Relaxed point defects in InAlSi2Se6 (P4/mbm)

Each is one defect in a periodic cell, named by the atoms that it adds and removes. Nearby atoms may have rearranged, and its site needn't be the most stable one. Unless it was free, the lattice is the bulk crystal's, which may come from another functional.

One interstitial H atom (Al8HIn8Se48Si16, charge +1), loosely relaxed in r2SCAN+rVV10:
81
Lattice="8.0021 8.0021 0 -8.0021 8.0021 0 0 0 17.9524" pbc="T T T"
Se 1.261 5.304 0.021
Se -2.694 6.742 0.024
Se 2.694 9.259 0.03
Se -1.261 10.696 0.027
In -4.003 11.999 1.446
In 3.999 12.001 1.444
Al -0.034 3.938 1.47
Al -4.066 8.032 1.473
Al 4.065 7.965 1.475
Al 0.03 12.068 1.474
In -0.002 7.996 1.752
In -0.002 0.001 2.405
Se 1.187 2.616 3.103
Se -1.332 5.151 3.079
Se 2.851 6.668 3.082
Se -5.386 6.808 3.105
Se 5.382 9.191 3.106
Se -2.853 9.329 3.079
Se 1.332 10.854 3.076
Se -1.193 13.385 3.108
Si -0.091 3.921 4.548
Si -4.082 8.087 4.548
Si 0.087 12.079 4.549
Si 4.079 7.911 4.55
Se 1.154 5.218 5.942
Se -2.785 6.845 5.945
Se -1.151 10.777 5.948
Se 2.779 9.149 5.95
Se -1.24 2.673 6.059
Se 5.335 6.768 6.058
Se -5.338 9.23 6.058
Se 1.231 13.333 6.057
Si -0.001 3.98 7.485
Si -4.029 7.996 7.486
Si 4.026 7.999 7.489
Si -0.002 12.024 7.487
Se -1.296 5.17 8.93
Se 2.841 6.701 8.936
Se -2.841 9.299 8.926
Se 1.299 10.837 8.928
Se 1.337 2.869 8.956
Se -5.133 6.658 8.963
Se 5.135 9.34 8.958
Se -1.342 13.128 8.962
Si 0.019 4.036 10.418
Si -3.968 7.982 10.42
Si 3.971 8.022 10.422
Si -0.019 11.964 10.42
Se -1.116 2.725 11.9
Se 1.174 5.364 11.875
Se -2.636 6.827 11.874
Se 5.283 6.888 11.903
Se -5.279 9.114 11.904
Se 2.643 9.178 11.879
Se -1.173 10.637 11.88
Se 1.115 13.278 11.899
Si 0.054 4.037 13.357
Si -3.964 7.944 13.358
Si 3.968 8.057 13.36
Si -0.052 11.965 13.359
Se 1.349 2.803 14.777
Se -1.273 5.236 14.813
Se -5.197 6.65 14.783
Se 2.763 6.734 14.815
Se -2.763 9.271 14.81
Se 5.198 9.356 14.781
Se 1.274 10.762 14.811
Se -1.348 13.198 14.781
H -0.008 0.013 15.884
In -4.001 4.001 16.028
In -3.998 12.004 16.022
In -0.002 7.999 16.058
Al 0.045 3.984 16.386
Al -4.013 7.957 16.388
Al 4.015 8.051 16.389
Al -0.046 12.009 16.386
In -0.003 15.997 17.587
Se -1.292 2.626 17.867
Se 5.378 6.712 17.862
Se -5.382 9.286 17.864
Se 1.285 13.378 17.86

One interstitial H atom (Al8HIn8Se48Si16, charge -1), loosely relaxed in r2SCAN+rVV10:
81
Lattice="8.0021 8.0021 0 -8.0021 8.0021 0 0 0 17.9524" pbc="T T T"
Al -0.015 4.052 1.479
Al -3.95 8.018 1.479
Al 3.95 7.981 1.477
Al 0.016 11.957 1.48
In -3.997 4.001 1.625
In 3.998 4.002 1.627
In -0.001 8.005 1.728
In -7.996 8 2.585
Se 1.307 2.81 3.059
Se -1.262 5.276 3.141
Se -5.187 6.695 3.063
Se 2.719 6.743 3.14
Se -2.729 9.27 3.137
Se 5.201 9.297 3.055
Se 1.263 10.733 3.141
Se -1.308 13.197 3.063
H -7.987 8.001 4.342
Si 0.044 4.017 4.532
Si -3.981 7.961 4.533
Si 3.981 8.048 4.53
Si -0.047 11.987 4.534
Se -1.124 2.704 5.999
Se 1.245 5.266 6.028
Se -2.72 6.77 6.025
Se 5.281 6.868 5.998
Se -5.299 9.121 6.002
Se 2.744 9.263 6.025
Se -1.244 10.73 6.029
Se 1.114 13.305 6
Si 0.034 3.989 7.482
Si -4.005 7.97 7.482
Si 4.006 8.039 7.48
Si -0.039 12.013 7.483
Se -1.258 5.177 8.948
Se 2.8 6.762 8.945
Se -2.821 9.266 8.945
Se 1.252 10.819 8.942
Se 1.291 2.795 8.969
Se -5.188 6.704 8.972
Se 5.206 9.288 8.969
Se -1.299 13.198 8.976
Si 0.012 3.997 10.436
Si -3.993 7.99 10.436
Si 3.993 8.019 10.435
Si -0.016 11.997 10.437
Se -1.195 2.756 11.919
Se 1.226 5.266 11.891
Se -2.721 6.78 11.892
Se 5.229 6.802 11.911
Se -5.243 9.188 11.918
Se 2.73 9.233 11.896
Se -1.226 10.73 11.898
Se 1.192 13.242 11.913
Si 0.03 4.012 13.396
Si -3.983 7.968 13.396
Si 3.982 8.03 13.394
Si -0.03 11.988 13.397
Se 1.228 2.725 14.833
Se -1.255 5.294 14.792
Se 2.697 6.746 14.79
Se -5.267 6.768 14.835
Se 5.271 9.225 14.832
Se -2.704 9.259 14.789
Se 1.256 10.705 14.79
Se -1.226 13.276 14.837
In -4.002 11.999 16.041
In 4.003 11.998 16.051
In -0.001 8.005 16.209
Al -0.014 4.022 16.422
Al -3.975 8.017 16.421
Al 3.974 7.983 16.42
Al 0.016 11.978 16.423
In 8 8 17.48
Se -1.375 2.796 17.944
Se 1.317 5.331 17.921
Se 5.206 6.626 17.938
Se -2.665 6.69 17.921
Se 2.667 9.313 17.923
Se -5.209 9.372 17.941
Se -1.317 10.675 17.925
Se 1.377 13.207 17.941

One interstitial H atom (Al8HIn8Se48Si16, atomic moments summing to 0.6 μB), loosely relaxed in r2SCAN+rVV10:
81
Lattice="8.0021 8.0021 0 -8.0021 8.0021 0 0 0 17.9524" pbc="T T T"
In 0 16.002 0.203
In -4 4.002 1.529
Al -0.017 4.013 1.464
In 3.999 4.002 1.534
Al -3.99 8.018 1.465
Al 3.99 7.981 1.464
Al 0.016 11.994 1.466
In 0.001 8.001 1.718
In 0.001 -0.001 3.011
Se 1.288 2.775 3.073
Se -1.285 5.239 3.096
Se -5.226 6.715 3.077
Se 2.758 6.72 3.096
Se -2.761 9.287 3.093
Se 5.23 9.285 3.072
Se 1.287 10.768 3.094
Se -1.29 13.229 3.077
Si 0.004 4.01 4.53
Si -3.989 8 4.531
Si 3.988 8.009 4.53
Si -0.006 11.992 4.532
H -7.998 8.002 4.714
Se -1.187 2.738 6.006
Se 1.226 5.262 5.994
Se -2.732 6.78 5.992
Se 5.255 6.813 6.004
Se -5.26 9.189 6.009
Se 2.739 9.234 5.994
Se -1.225 10.736 5.996
Se 1.18 13.268 6.005
Si 0.025 4 7.475
Si -3.996 7.976 7.476
Si 3.996 8.029 7.475
Si -0.029 12.003 7.476
Se 1.295 2.807 8.946
Se -1.253 5.196 8.939
Se -5.181 6.698 8.949
Se 2.793 6.758 8.939
Se -2.803 9.258 8.937
Se 5.192 9.298 8.945
Se 1.251 10.806 8.935
Se -1.304 13.188 8.952
Si 0.021 4.007 10.418
Si -3.986 7.979 10.419
Si 3.987 8.028 10.418
Si -0.024 11.989 10.419
Se -1.175 2.748 11.896
Se 1.229 5.278 11.88
Se -2.711 6.776 11.882
Se 5.248 6.828 11.89
Se -5.254 9.166 11.895
Se 2.72 9.233 11.886
Se -1.227 10.718 11.887
Se 1.169 13.254 11.891
Si 0.047 4.002 13.369
Si -3.995 7.95 13.369
Si 3.997 8.049 13.368
Si -0.047 12 13.37
Se 1.278 2.719 14.796
Se -1.246 5.252 14.797
Se -5.273 6.716 14.801
Se 2.746 6.755 14.795
Se -2.749 9.25 14.794
Se 5.278 9.281 14.797
Se 1.247 10.749 14.795
Se -1.279 13.28 14.8
In 4 3.999 16.002
In 4.003 11.999 16.013
In -0.001 8.005 16.146
Al 0.028 3.979 16.392
Al -4.019 7.976 16.394
Al 4.019 8.027 16.392
Al -0.027 12.02 16.394
Se -1.319 2.697 17.907
Se 1.3 5.313 17.919
Se -2.684 6.706 17.92
Se 5.305 6.681 17.903
Se -5.307 9.319 17.907
Se 2.686 9.297 17.922
Se -1.299 10.69 17.923
Se 1.319 13.306 17.904
